Relaxed point defects in Al2SnO5 (Cmcm)

Each is one defect in a periodic cell, named by the atoms that it adds and removes. Nearby atoms may have rearranged, and its site needn't be the most stable one. Unless it was free, the lattice is the bulk crystal's, which may come from another functional.

N in place of one O atom (Al20NO49Sn10, charge +1, atomic moments summing to 1.4 μB), loosely relaxed in r2SCAN:
80
Lattice="0 -9.5708 0 0 0 10.0575 -9.0923 -4.7854 0" pbc="T T T"
Al -7.251 -8.274 0.533
Al -3.623 -8.294 0.512
Al -5.461 -3.509 0.515
Al -1.832 -3.489 0.531
Al -9.089 -13.088 0.577
O -3.664 -2.974 0.65
O -7.266 -12.552 0.676
O -9.088 -7.785 0.656
O -5.419 -7.759 0.651
O -1.819 -7.765 0.676
O -7.27 -9.993 1.103
O -3.664 -10.001 1.09
O -9.089 -5.234 1.133
O -5.42 -5.216 1.092
O -1.814 -5.207 1.102
O -9.088 -12.262 2.507
Sn -7.264 -11.351 2.514
Sn -3.64 -11.36 2.509
O -7.255 -7.473 2.493
Sn -9.087 -6.648 2.501
Sn -5.445 -6.576 2.511
Sn -1.82 -6.565 2.514
O -1.829 -2.688 2.493
O -5.461 -12.24 2.577
O -3.622 -7.454 2.582
O -7.239 -9.978 3.924
O -3.59 -9.98 3.915
O -9.087 -5.282 3.913
O -5.494 -5.194 3.915
O -1.844 -5.192 3.925
Al -9.087 -13.16 4.339
O -7.336 -12.506 4.397
O -9.088 -7.791 4.369
O -5.466 -7.745 4.369
O -1.746 -7.72 4.399
O -3.618 -2.959 4.369
Al -7.264 -8.258 4.494
Al -3.639 -8.262 4.478
Al -5.444 -3.476 4.478
Al -1.82 -3.472 4.493
Al -3.603 -10.864 5.55
Al -5.481 -6.078 5.55
Al -7.149 -10.834 5.568
Al -9.088 -6.077 5.582
Al -1.935 -6.047 5.569
O -5.412 -11.392 5.672
N -9.089 -11.015 5.672
O -7.289 -6.583 5.699
O -3.672 -6.606 5.672
O -1.795 -1.797 5.699
O -9.088 -13.839 6.068
O -7.203 -9.126 6.136
O -3.624 -9.145 6.113
O -5.459 -4.359 6.113
O -1.883 -4.339 6.136
O -7.309 -11.711 7.467
Sn -3.635 -7.792 7.534
O -5.449 -6.902 7.55
O -1.776 -6.925 7.467
Sn -5.45 -3.008 7.536
Sn -9.09 -12.648 7.629
Sn -7.266 -7.771 7.559
O -9.087 -6.89 7.55
Sn -1.815 -2.985 7.559
O -3.635 -2.118 7.551
O -3.608 -9.167 8.941
O -5.477 -4.382 8.942
O -9.089 -13.992 9.001
O -7.278 -9.164 8.953
O -1.806 -4.378 8.952
O -9.088 -11.419 9.403
O -5.48 -11.394 9.361
O -7.261 -6.62 9.42
O -3.604 -6.608 9.36
O -1.823 -1.834 9.419
Al -7.275 -10.87 9.537
Al -3.649 -10.886 9.513
Al -5.436 -6.1 9.514
Al -1.809 -6.085 9.536
Al -9.088 -6.134 9.564

N in place of one O atom (Al20NO49Sn10, charge +3), loosely relaxed in r2SCAN:
80
Lattice="0 -9.5708 0 0 0 10.0575 -9.0923 -4.7854 0" pbc="T T T"
Al -7.254 -8.274 0.514
Al -3.625 -8.319 0.489
Al -5.425 -3.56 0.503
O -7.256 -12.583 0.632
Al -0.061 -8.332 0.607
O -5.403 -7.76 0.631
Al -1.837 -3.471 0.565
O -9.08 -7.794 0.668
O -1.862 -7.755 0.716
O -3.682 -2.979 0.685
O -7.222 -9.998 1.068
O -3.695 -10.002 1.084
O -5.389 -5.242 1.11
O -9.078 -5.247 1.155
O -1.811 -5.183 1.161
Sn -7.278 -11.444 2.355
Sn -3.63 -11.345 2.511
O -7.265 -7.537 2.531
O -0.031 -7.529 2.476
Sn -9.09 -6.647 2.523
Sn -5.468 -6.593 2.529
Sn -1.852 -6.562 2.543
O -1.836 -2.685 2.5
O -5.464 -12.215 2.668
O -3.653 -7.454 2.661
O -7.722 -10.242 3.931
O -3.577 -9.99 3.934
O -5.569 -5.189 3.926
O -1.889 -5.187 3.946
O -0.052 -0.467 3.925
O -7.362 -12.526 4.316
Al -0.103 -8.332 4.32
O -0.008 -3.003 4.346
O -5.545 -7.819 4.377
O -3.591 -2.955 4.428
Al -3.702 -8.272 4.475
Al -7.341 -8.202 4.512
O -1.787 -7.652 4.457
Al -5.358 -3.474 4.481
Al -1.795 -3.474 4.506
N -8.093 -11.337 4.861
Al -2.092 -6.037 5.537
Al -3.544 -10.86 5.578
Al -5.547 -6.059 5.561
Al -0.01 -1.223 5.6
O -5.384 -11.364 5.736
O -7.326 -6.556 5.716
O -3.784 -6.585 5.664
O -1.763 -1.796 5.727
O -9.028 -13.777 6.054
O -3.664 -9.135 6.117
O -7.284 -9.043 6.136
O -1.737 -4.384 6.14
O -5.502 -4.332 6.11
Al -6.924 -10.695 6.156
O -1.715 -6.92 7.187
Sn -3.612 -7.769 7.522
O -3.589 -2.149 7.542
O -7.311 -11.704 7.591
Sn -7.285 -7.678 7.603
O -5.452 -6.899 7.587
Sn -5.367 -3.078 7.594
Sn -1.776 -3.023 7.575
O -0.007 -2.052 7.598
Sn -0.035 -7.89 7.661
O -7.282 -9.17 8.905
O -3.56 -9.17 8.918
O -0.065 -9.223 9.034
O -5.458 -4.441 8.962
O -1.814 -4.386 8.984
O -5.457 -11.413 9.331
O -3.548 -6.612 9.305
O -0.044 -6.651 9.407
Al -7.271 -10.881 9.492
Al -3.627 -10.886 9.515
O -7.265 -6.619 9.454
Al -5.411 -6.149 9.534
O -1.829 -1.857 9.46
Al -1.811 -6.048 9.641
Al -0.016 -1.367 9.597

N in place of one O atom (Al20NO49Sn10, atomic moments summing to 0.7 μB), loosely relaxed in r2SCAN:
80
Lattice="0 -9.5708 0 0 0 10.0575 -9.0923 -4.7854 0" pbc="T T T"
Al -7.269 -8.288 0.509
Al -3.648 -8.268 0.541
Al -0.001 -8.269 0.498
Al -5.443 -3.484 0.539
Al -1.823 -3.499 0.522
O -9.088 -7.771 0.638
O -7.265 -12.554 0.66
O -5.471 -7.767 0.697
O -1.827 -7.771 0.667
O -3.625 -2.984 0.699
O -7.281 -9.997 1.076
O -3.616 -9.985 1.125
O -9.087 -5.209 1.071
O -5.484 -5.2 1.126
O -1.809 -5.212 1.081
Sn -7.275 -11.358 2.484
Sn -3.633 -11.36 2.53
O -7.277 -7.458 2.539
O -0.001 -7.465 2.501
Sn -9.088 -6.603 2.467
Sn -5.46 -6.574 2.532
Sn -1.819 -6.571 2.49
O -1.811 -2.674 2.516
O -5.46 -12.232 2.551
O -3.634 -7.445 2.554
O -7.229 -9.971 3.883
O -3.615 -9.98 3.936
O -5.475 -5.193 3.936
O -1.862 -5.183 3.889
O -0.001 -0.473 3.885
O -7.327 -12.523 4.369
Al 0 -8.356 4.375
O -5.456 -7.745 4.379
O -1.765 -7.737 4.369
O -3.635 -2.959 4.375
O -0.002 -2.989 4.374
Al -7.275 -8.256 4.469
Al -3.631 -8.258 4.5
Al -5.462 -3.473 4.5
Al -1.817 -3.471 4.482
Al -7.23 -10.836 5.507
Al -1.862 -6.052 5.515
Al -3.634 -10.873 5.568
Al -5.458 -6.087 5.569
Al -0.001 -1.296 5.552
O -5.468 -11.397 5.668
O -7.286 -6.584 5.691
O -3.625 -6.613 5.666
O -1.808 -1.803 5.689
N -9.091 -11.214 5.839
O -3.634 -9.152 6.132
O -7.24 -9.137 6.109
O -0.002 -9.11 6.07
O -5.452 -4.365 6.132
O -1.856 -4.354 6.119
Sn -7.267 -7.778 7.53
Sn -0.003 -7.747 7.529
O -5.446 -6.9 7.504
Sn -1.828 -2.993 7.538
O -3.642 -2.111 7.507
Sn -3.651 -7.804 7.56
Sn -5.433 -3.019 7.561
O -0.002 -2.122 7.552
O -7.223 -11.725 7.689
O -1.87 -6.93 7.682
O -7.248 -9.16 8.935
O -0.004 -9.15 8.918
O -1.845 -4.371 8.943
O -3.677 -9.165 8.973
O -5.41 -4.383 8.972
O -7.262 -6.604 9.384
O -0.002 -6.603 9.424
O -1.829 -1.819 9.394
O -5.413 -11.404 9.454
Al -7.257 -10.898 9.499
O -3.677 -6.62 9.458
Al -9.091 -6.081 9.491
Al -1.836 -6.108 9.501
Al -3.634 -10.868 9.558
Al -5.458 -6.084 9.559

N in place of one O atom (Al20NO49Sn10, charge +2, atomic moments summing to 0.8 μB), loosely relaxed in r2SCAN:
80
Lattice="0 -9.5708 0 0 0 10.0575 -9.0923 -4.7854 0" pbc="T T T"
Al -3.609 -8.321 0.409
Al -5.469 -3.49 0.535
Al -1.839 -3.461 0.475
Al -7.237 -8.26 0.556
Al -0.025 -8.308 0.56
O -3.66 -2.958 0.597
O 0 -2.991 0.618
O -7.305 -12.56 0.696
O -5.347 -7.768 0.746
O -1.861 -7.732 0.662
O -1.827 -5.177 1.035
O -7.318 -9.982 1.115
O -3.644 -9.987 1.051
O -9.087 -5.234 1.118
O -5.366 -5.211 1.118
O -7.266 -7.459 2.446
O -5.448 -12.232 2.486
Sn -7.273 -11.37 2.492
Sn -3.639 -11.339 2.465
O -0.039 -7.521 2.522
Sn -5.414 -6.598 2.523
Sn -1.788 -6.48 2.457
O -1.845 -2.695 2.464
Sn -0.01 -1.877 2.467
O -3.506 -7.426 2.877
O -7.311 -10.033 3.933
O -3.595 -9.972 3.897
O -5.511 -5.228 3.933
O -1.943 -5.201 3.939
O -0.083 -0.537 3.914
O -0.056 -3.041 4.341
O -3.626 -2.924 4.327
Al -8.782 -13.298 4.376
O -7.199 -12.547 4.357
O -5.591 -7.794 4.357
Al -1.861 -3.462 4.444
Al -7.366 -8.311 4.505
Al -3.903 -8.318 4.494
Al -5.382 -3.502 4.481
O -0.939 -7.316 4.872
Al -3.612 -10.877 5.538
Al -7.183 -10.891 5.573
O -3.651 -6.692 5.599
N -0.165 -6.374 5.613
Al -5.536 -6.096 5.576
Al -0.016 -1.339 5.609
O -5.407 -11.385 5.67
O -7.333 -6.641 5.669
Al -2.026 -5.898 5.672
O -1.809 -1.752 5.732
O -8.875 -13.949 6.108
O -7.34 -9.188 6.139
O -3.633 -9.154 6.086
O -5.397 -4.377 6.118
O -2.049 -4.232 6.124
O -7.323 -11.722 7.384
O -5.466 -6.92 7.427
Sn -3.654 -7.8 7.507
O -1.81 -6.906 7.506
Sn -5.472 -3.012 7.537
Sn -0.005 -7.871 7.584
Sn -7.268 -7.814 7.551
O -9.074 -6.908 7.575
Sn -1.843 -2.923 7.565
O -3.674 -2.096 7.583
O -3.641 -9.191 8.883
O -1.81 -4.364 8.901
O -7.208 -9.158 8.974
O -0.033 -9.197 8.984
O -5.524 -4.374 8.956
O -3.646 -6.616 9.314
O -9.09 -11.416 9.372
O -5.526 -11.404 9.376
O -7.212 -6.638 9.434
O -1.82 -1.813 9.399
Al -3.677 -10.908 9.482
Al -9.07 -6.13 9.542
Al -5.433 -6.064 9.545
Al -1.82 -6.072 9.46
Al -7.297 -10.857 9.556

N in place of one O atom (Al20NO49Sn10, charge -1), loosely relaxed in r2SCAN:
80
Lattice="0 -9.5708 0 0 0 10.0575 -9.0923 -4.7854 0" pbc="T T T"
Al -9.088 -13.016 0.499
Al -7.286 -8.291 0.52
Al -3.654 -8.245 0.545
Al -5.429 -3.46 0.545
Al -1.798 -3.508 0.519
O -7.254 -12.55 0.638
O -1.83 -7.765 0.638
O -9.09 -7.753 0.662
O -5.502 -7.759 0.673
O -3.58 -2.973 0.674
O -7.261 -9.995 1.093
O -3.58 -9.973 1.118
O -9.09 -5.187 1.068
O -5.501 -5.188 1.117
O -1.824 -5.21 1.094
O -9.089 -12.215 2.429
O -5.429 -12.223 2.444
O -3.656 -7.44 2.445
Sn -7.267 -11.38 2.496
Sn -3.625 -11.353 2.516
Sn -5.46 -6.567 2.515
Sn -1.819 -6.596 2.497
Sn -9.084 -6.539 2.498
O -7.281 -7.434 2.555
O -1.8 -2.648 2.558
O -7.237 -9.976 3.89
O -3.689 -9.997 3.937
O -9.087 -5.193 3.921
O -5.394 -5.211 3.936
O -1.845 -5.192 3.891
O -7.241 -12.596 4.268
O -1.844 -7.812 4.27
O -9.088 -7.76 4.394
O -5.424 -7.748 4.366
O -3.661 -2.962 4.367
Al -7.256 -8.257 4.479
Al -3.624 -8.284 4.508
Al -5.461 -3.498 4.507
Al -1.828 -3.473 4.481
Al -9.088 -13.045 4.571
Al -7.308 -10.841 5.516
Al -9.087 -6.113 5.541
Al -1.775 -6.06 5.519
Al -3.661 -10.885 5.569
Al -5.423 -6.099 5.567
N -9.086 -11.42 5.714
O -5.5 -11.409 5.692
O -7.251 -6.606 5.667
O -3.586 -6.623 5.693
O -1.832 -1.821 5.666
O -3.631 -9.167 6.142
O -7.198 -9.139 6.111
O -5.455 -4.38 6.141
O -1.885 -4.356 6.112
O -9.09 -14.017 6.161
Sn -9.087 -12.515 7.488
Sn -7.26 -7.786 7.533
O -9.088 -6.939 7.522
O -5.441 -6.903 7.517
Sn -1.824 -3.001 7.531
O -3.643 -2.118 7.513
Sn -3.637 -7.795 7.559
Sn -5.448 -3.01 7.56
O -7.219 -11.717 7.729
O -1.865 -6.93 7.722
O -9.089 -13.902 8.922
O -7.265 -9.156 8.947
O -1.821 -4.371 8.946
O -3.695 -9.155 8.972
O -5.387 -4.37 8.972
O -9.089 -11.361 9.443
O -7.278 -6.583 9.366
O -1.806 -1.798 9.363
O -5.396 -11.391 9.465
Al -7.258 -10.902 9.514
O -3.686 -6.605 9.462
Al -5.467 -6.076 9.548
Al -1.826 -6.116 9.513
Al -9.088 -6.045 9.483
Al -3.616 -10.861 9.55

In in place of one Sn atom (Al20InO50Sn9, charge -1), relaxed in r2SCAN:
80
Lattice="0 -9.5708 0 0 0 10.0575 -9.0923 -4.7854 0" pbc="T T T"
Al -7.29 -8.265 0.542
Al -3.64 -8.271 0.527
Al -0.001 -8.274 0.511
Al -5.454 -3.486 0.526
O -9.088 -7.773 0.562
O -5.451 -7.752 0.632
Al -1.802 -3.475 0.552
O -3.647 -2.967 0.629
O -7.268 -12.534 0.65
O -1.825 -7.75 0.65
O -7.27 -9.993 1.096
O -3.649 -9.989 1.103
O -9.086 -5.168 1.058
O -5.449 -5.204 1.104
O -1.821 -5.208 1.098
O -5.448 -12.235 2.515
Sn -7.273 -11.362 2.512
Sn -3.614 -11.375 2.512
O -7.236 -7.54 2.523
O -3.646 -7.449 2.511
O -0.001 -7.434 2.513
Sn -5.478 -6.589 2.513
Sn -1.821 -6.575 2.514
O -1.855 -2.752 2.499
In 0.001 -1.776 2.512
O -7.27 -9.994 3.928
O -3.644 -9.99 3.921
O -5.446 -5.204 3.922
O -1.821 -5.206 3.931
O -0.004 -0.382 3.967
O -7.268 -12.536 4.376
O -5.447 -7.752 4.397
O -1.825 -7.749 4.374
O -3.641 -2.967 4.392
Al -7.291 -8.263 4.473
Al -3.639 -8.271 4.499
Al -0.001 -8.274 4.514
Al -5.453 -3.485 4.497
Al -1.802 -3.478 4.485
O -0.003 -2.987 4.463
Al 0 -1.302 5.54
Al -7.269 -10.865 5.56
Al -3.636 -10.88 5.557
Al -5.455 -6.096 5.558
Al -1.823 -6.08 5.562
O -5.456 -11.382 5.691
O -7.262 -6.583 5.7
O -3.633 -6.596 5.692
O -0.001 -6.587 5.689
O -1.832 -1.801 5.701
O -7.249 -9.15 6.127
O -3.633 -9.157 6.13
O -5.454 -4.371 6.128
O -1.846 -4.366 6.134
O -0.001 -9.147 6.153
O -7.272 -11.682 7.539
Sn -7.275 -7.773 7.538
Sn -3.633 -7.783 7.542
Sn 0 -7.769 7.541
O -5.445 -6.909 7.538
O -1.821 -6.896 7.542
Sn -5.458 -2.998 7.541
Sn -1.817 -2.987 7.545
O -3.646 -2.123 7.544
O -0.001 -2.126 7.543
O -7.247 -9.152 8.95
O -0.001 -9.147 8.929
O -3.637 -9.157 8.954
O -5.458 -4.372 8.952
O -1.845 -4.365 8.956
O -5.46 -11.382 9.389
O -7.26 -6.585 9.379
O -3.635 -6.597 9.392
O 0 -6.587 9.394
O -1.83 -1.799 9.386
Al -7.27 -10.865 9.522
Al -3.638 -10.881 9.526
Al -9.09 -6.087 9.542
Al -5.456 -6.094 9.526
Al -1.823 -6.079 9.524

In in place of one Sn atom (Al20InO50Sn9, charge +1), relaxed in r2SCAN:
80
Lattice="0 -9.5708 0 0 0 10.0575 -9.0923 -4.7854 0" pbc="T T T"
Al -7.226 -8.267 0.514
Al -3.632 -8.273 0.528
O -9.089 -7.675 0.545
Al -5.462 -3.488 0.525
Al -1.87 -3.482 0.522
Al -9.091 -12.92 0.622
O -5.436 -7.737 0.597
O -3.663 -2.951 0.593
O -7.258 -12.519 0.687
O -1.831 -7.742 0.691
O -7.268 -9.967 1.082
O -3.646 -9.991 1.094
O -5.45 -5.205 1.093
O -1.827 -5.185 1.083
O -9.05 -4.849 1.742
O -5.426 -12.238 2.516
Sn -7.214 -11.303 2.513
Sn -3.628 -11.348 2.514
O -7.191 -7.571 2.524
O -3.667 -7.454 2.511
O -0.001 -7.206 2.515
Sn -5.464 -6.563 2.513
Sn -1.88 -6.519 2.515
O -1.902 -2.786 2.501
In -0.001 -2.042 2.513
O -0.045 -0.064 3.278
O -7.267 -9.97 3.946
O -3.643 -9.991 3.934
O -5.448 -5.206 3.933
O -1.824 -5.182 3.946
O -7.262 -12.528 4.335
O -1.835 -7.735 4.34
Al -0.002 -8.135 4.402
O -5.431 -7.737 4.433
O -3.657 -2.952 4.429
Al -7.223 -8.267 4.507
Al -3.632 -8.274 4.502
Al -5.461 -3.488 4.498
Al -1.868 -3.484 4.514
O -0.004 -2.89 4.482
Al -7.289 -10.889 5.557
Al -3.667 -10.875 5.572
Al -5.424 -6.09 5.572
Al -1.804 -6.104 5.558
O -5.488 -11.374 5.719
O 0 -6.654 5.665
O -7.262 -6.6 5.724
O -3.604 -6.586 5.724
O -1.833 -1.814 5.728
Al -0.001 -1.474 5.756
O -0.003 -9.257 5.935
O -7.293 -9.173 6.133
O -3.622 -9.158 6.132
O -5.471 -4.372 6.129
O -1.801 -4.389 6.137
O -7.337 -11.786 7.538
Sn 0 -7.95 7.54
Sn -7.197 -7.83 7.54
Sn -3.615 -7.788 7.543
O -1.757 -7.002 7.542
O -5.426 -6.906 7.541
Sn -5.479 -3.003 7.541
Sn -1.897 -3.045 7.545
O -0.001 -2.18 7.542
O -3.667 -2.121 7.543
O -7.293 -9.173 8.948
O -3.623 -9.157 8.954
O -5.472 -4.372 8.952
O -1.801 -4.388 8.953
O -9.09 -14.041 9.146
Al 0 -1.474 9.329
O -5.49 -11.371 9.359
O 0 -6.653 9.419
O -7.26 -6.599 9.356
O -3.605 -6.589 9.365
O -1.832 -1.813 9.361
Al -7.289 -10.888 9.528
Al -3.669 -10.875 9.512
Al -5.426 -6.089 9.512
Al -1.804 -6.104 9.53

In in place of one Sn atom (Al20InO50Sn9, charge +3, atomic moments summing to 1.8 μB), loosely relaxed in r2SCAN:
80
Lattice="0 -9.5708 0 0 0 10.0575 -9.0923 -4.7854 0" pbc="T T T"
Al -7.24 -8.291 0.446
Al -0.002 -8.077 0.533
Al -1.76 -3.469 0.514
O -7.254 -12.493 0.615
Al -3.654 -8.248 0.572
O -9.003 -7.668 0.595
O -1.848 -7.683 0.607
Al -5.44 -3.458 0.576
O -5.482 -7.725 0.727
O -3.588 -2.949 0.776
O -0.054 -0.25 0.883
O -7.232 -9.963 1.07
O -1.788 -5.162 1.143
O -3.581 -9.956 1.174
O -5.549 -5.175 1.181
O -0.008 -7.428 2.43
In -8.782 -6.298 2.393
O -1.749 -2.606 2.352
O -5.502 -12.228 2.524
Sn -7.292 -11.322 2.484
O -3.61 -7.466 2.509
Sn -1.823 -6.566 2.511
Sn -3.712 -11.337 2.563
Sn -5.424 -6.588 2.559
O -7.215 -7.52 2.771
O -0.953 -3.231 3.332
O -7.347 -9.989 3.927
O -3.596 -10.012 3.994
O -5.457 -5.226 3.968
O -1.947 -5.24 4
O -0.115 -0.423 4.012
O -3.707 -2.996 4.346
O -7.323 -12.551 4.357
O -1.756 -7.738 4.374
Al -9.082 -13.054 4.534
Al -7.004 -8.33 4.496
Al -3.531 -8.29 4.543
O -5.305 -7.748 4.47
Al -5.538 -3.5 4.51
Al -2.107 -3.598 4.74
O -7.587 -6.84 5.489
Al -7.26 -10.897 5.554
Al -3.681 -10.871 5.63
Al -5.298 -6.099 5.579
O -1.736 -1.972 5.644
O -5.483 -11.414 5.661
O -3.526 -6.574 5.713
Al -1.76 -6.158 5.685
Al -0.07 -1.206 5.692
O -9.061 -11.377 5.752
O -7.163 -9.21 6.117
O -5.522 -4.396 6.145
O -9.091 -13.9 6.227
O -3.492 -9.162 6.174
O -1.725 -4.438 6.238
O -5.482 -6.951 7.261
O -3.618 -2.159 7.382
Sn -7.278 -7.81 7.477
Sn -9.061 -12.464 7.59
O -7.221 -11.687 7.62
Sn -3.662 -7.792 7.582
O -1.824 -6.918 7.592
Sn -5.428 -3.031 7.566
Sn -1.817 -3.002 7.602
O -0.004 -2.09 7.608
O -9.044 -13.978 8.918
O -7.233 -9.162 8.907
O -3.684 -9.145 9.007
O -5.371 -4.359 9.011
O -1.823 -4.375 8.99
O -7.197 -6.597 9.311
O -9.087 -11.357 9.407
O -5.364 -11.394 9.419
O -3.713 -6.585 9.381
Al -9.055 -6.152 9.431
O -1.841 -1.826 9.395
Al -7.195 -10.872 9.502
Al -1.865 -6.08 9.545
Al -3.614 -10.83 9.624
Al -5.473 -6.033 9.63

In in place of one Sn atom (Al20InO50Sn9, atomic moments summing to 0.9 μB), relaxed in r2SCAN:
80
Lattice="0 -9.5708 0 0 0 10.0575 -9.0923 -4.7854 0" pbc="T T T"
Al -3.638 -8.274 0.528
Al 0 -8.219 0.527
Al -5.455 -3.489 0.527
Al -7.27 -8.264 0.554
O -9.09 -7.762 0.591
O -5.448 -7.755 0.635
Al -1.822 -3.477 0.557
O -3.648 -2.97 0.634
O -7.271 -12.532 0.651
O -1.82 -7.747 0.652
O -9.088 -5.158 1.03
O -7.274 -9.991 1.096
O -3.638 -9.991 1.102
O -5.457 -5.206 1.102
O -1.818 -5.206 1.097
O -5.45 -12.24 2.515
Sn -7.264 -11.356 2.512
Sn -3.623 -11.37 2.512
O -7.241 -7.52 2.518
O -3.642 -7.455 2.512
O 0 -7.438 2.512
Sn -5.469 -6.585 2.513
Sn -1.829 -6.57 2.513
O -1.851 -2.735 2.507
In 0 -1.769 2.513
O -7.273 -9.992 3.928
O -3.635 -9.992 3.924
O -5.456 -5.206 3.924
O -1.818 -5.205 3.929
O -0.004 -0.372 3.994
O -7.273 -12.533 4.375
O -5.445 -7.755 4.392
O -1.82 -7.747 4.373
O -3.645 -2.969 4.39
O -0.002 -2.976 4.434
Al -7.27 -8.264 4.467
Al -3.637 -8.274 4.498
Al 0 -8.22 4.497
Al -5.455 -3.488 4.497
Al -1.822 -3.479 4.472
Al -7.261 -10.867 5.559
Al -3.636 -10.878 5.559
Al -5.455 -6.093 5.56
Al -1.832 -6.08 5.56
Al -0.001 -1.339 5.576
O -5.456 -11.38 5.693
O -7.269 -6.593 5.696
O -3.634 -6.595 5.693
O -0.001 -6.599 5.691
O -1.824 -1.808 5.697
O -3.628 -9.156 6.129
O -0.001 -9.167 6.142
O -7.272 -9.15 6.122
O -5.462 -4.371 6.128
O -1.823 -4.364 6.125
O -7.275 -11.687 7.54
Sn -7.265 -7.782 7.54
Sn -3.635 -7.786 7.542
Sn 0.001 -7.758 7.542
O -5.447 -6.909 7.538
O -1.817 -6.901 7.543
Sn -5.458 -3.001 7.541
Sn -1.827 -2.995 7.543
O -3.645 -2.123 7.543
O 0 -2.129 7.542
O -0.001 -9.169 8.941
O -7.272 -9.151 8.957
O -3.631 -9.156 8.954
O -5.463 -4.371 8.953
O -1.821 -4.365 8.96
O -5.458 -11.38 9.389
O -7.267 -6.594 9.384
O -3.636 -6.595 9.391
O 0 -6.601 9.392
O -1.824 -1.808 9.388
Al -7.261 -10.867 9.523
Al -3.637 -10.879 9.524
Al -9.091 -6.126 9.506
Al -5.456 -6.093 9.524
Al -1.832 -6.081 9.524

In in place of one Sn atom (Al20InO50Sn9, charge +2, atomic moments summing to 0.9 μB), loosely relaxed in r2SCAN:
80
Lattice="0 -9.5708 0 0 0 10.0575 -9.0923 -4.7854 0" pbc="T T T"
Al -7.201 -8.27 0.495
Al -3.628 -8.278 0.528
O -9.089 -7.678 0.526
Al -5.467 -3.495 0.527
Al -1.895 -3.483 0.5
Al 0.001 -8.056 0.578
O -5.426 -7.737 0.594
O -3.673 -2.952 0.593
O -7.277 -12.555 0.71
O -1.814 -7.772 0.712
O -7.272 -9.972 1.071
O -3.642 -9.993 1.095
O -5.458 -5.209 1.094
O -1.821 -5.186 1.072
O -9.077 -4.832 1.827
O -5.434 -12.244 2.516
Sn -3.641 -11.35 2.513
Sn -7.212 -11.293 2.513
O -7.17 -7.584 2.521
O -3.661 -7.458 2.511
O -0.001 -7.198 2.515
Sn -5.453 -6.566 2.513
Sn -1.882 -6.508 2.514
O -1.924 -2.796 2.506
In -0.002 -2.193 2.513
O -0.006 -0.046 3.2
O -3.64 -9.994 3.932
O -5.455 -5.209 3.932
O -7.271 -9.973 3.956
O -1.821 -5.186 3.957
O -7.278 -12.557 4.317
O -1.817 -7.772 4.313
Al -0.002 -8.056 4.446
O -5.423 -7.737 4.435
O -3.669 -2.952 4.431
Al -7.2 -8.27 4.528
Al -3.627 -8.28 4.499
Al -5.466 -3.494 4.497
Al -1.893 -3.484 4.532
O -0.003 -2.892 4.501
Al -7.287 -10.87 5.582
Al -3.68 -10.874 5.573
Al -5.412 -6.089 5.572
Al -1.806 -6.082 5.583
O -5.506 -11.382 5.713
O -7.258 -6.597 5.727
O -3.585 -6.597 5.713
O -0.002 -6.631 5.669
O -1.836 -1.812 5.728
Al -0.001 -1.482 5.78
O -0.001 -9.252 5.917
O -7.289 -9.165 6.147
O -3.623 -9.16 6.129
O -5.468 -4.375 6.127
O -1.805 -4.378 6.149
O -7.348 -11.788 7.539
Sn -0.002 -7.968 7.541
Sn -7.186 -7.81 7.54
Sn -3.609 -7.799 7.543
O -1.747 -7.001 7.543
O -5.409 -6.892 7.541
Sn -5.483 -3.013 7.541
Sn -1.907 -3.024 7.544
O 0 -2.17 7.542
O -3.682 -2.106 7.543
O -7.289 -9.164 8.935
O -1.806 -4.378 8.939
O -3.623 -9.159 8.956
O -5.469 -4.374 8.954
O 0 -9.252 9.167
Al 0 -1.482 9.304
O -5.508 -11.381 9.368
O -7.257 -6.597 9.353
O -3.586 -6.597 9.375
O 0 -6.631 9.414
O -1.836 -1.812 9.36
Al -7.287 -10.868 9.501
Al -3.681 -10.874 9.512
Al -5.413 -6.089 9.511
Al -1.807 -6.083 9.504

Hg in place of one Sn atom (Al20HgO50Sn9, charge -2), loosely relaxed in r2SCAN:
80
Lattice="0 -9.5708 0 0 0 10.0575 -9.0923 -4.7854 0" pbc="T T T"
O -9.067 -7.796 0.419
Al -7.297 -8.286 0.546
Al -3.63 -8.271 0.514
Al -0.017 -8.256 0.475
O -5.435 -7.742 0.608
O -1.835 -7.698 0.613
Al -5.429 -3.478 0.552
Al -1.746 -3.453 0.601
O -3.616 -2.959 0.633
O -7.271 -12.571 0.677
O -0.278 -0.335 0.962
O -7.288 -10.026 1.085
O -3.651 -9.982 1.102
O -5.442 -5.212 1.12
O -1.793 -5.199 1.102
O -5.41 -12.214 2.514
Sn -7.26 -11.38 2.515
Sn -3.53 -11.366 2.515
O -7.121 -7.756 2.514
O -3.622 -7.457 2.515
O -0.006 -7.434 2.515
Sn -5.461 -6.619 2.515
Sn -1.809 -6.562 2.515
Hg -8.736 -6.323 2.516
O -1.806 -2.788 2.514
O -7.287 -10.025 3.945
O -3.652 -9.982 3.927
O -5.442 -5.212 3.909
O -1.794 -5.2 3.928
O -0.28 -0.336 4.067
O -7.27 -12.572 4.351
O -5.435 -7.742 4.421
O -1.835 -7.698 4.417
Al -1.747 -3.453 4.428
O -3.616 -2.959 4.395
Al -7.298 -8.286 4.484
Al -3.63 -8.271 4.514
Al -5.429 -3.478 4.477
Al -0.017 -8.256 4.554
O -9.068 -7.797 4.611
Al -7.25 -10.859 5.575
Al -3.638 -10.88 5.558
Al -5.456 -6.092 5.557
Al -1.828 -6.056 5.562
Al -0.028 -1.311 5.563
O -9.074 -11.356 5.701
O -5.458 -11.397 5.665
O -7.251 -6.552 5.704
O -3.637 -6.579 5.708
O -1.854 -1.781 5.763
O -3.639 -9.151 6.141
O -7.18 -9.149 6.145
O -5.441 -4.367 6.116
O -1.869 -4.356 6.126
O -9.01 -13.915 6.188
Sn -9.077 -12.524 7.543
O -7.248 -11.657 7.543
Sn -7.269 -7.756 7.543
Sn -3.634 -7.769 7.543
O -9.088 -6.913 7.543
O -5.443 -6.897 7.543
O -1.815 -6.892 7.542
Sn -5.462 -3.016 7.543
Sn -1.832 -2.986 7.543
O -3.678 -2.124 7.544
O -9.011 -13.915 8.898
O -3.638 -9.151 8.946
O -7.181 -9.149 8.943
O -5.441 -4.367 8.97
O -1.867 -4.356 8.96
O -1.853 -1.781 9.324
O -9.075 -11.356 9.385
O -5.458 -11.397 9.422
O -7.251 -6.552 9.382
O -3.637 -6.579 9.378
Al -7.25 -10.859 9.512
Al -3.638 -10.88 9.528
Al -5.456 -6.092 9.53
Al -1.828 -6.056 9.525
Al -0.027 -1.311 9.524
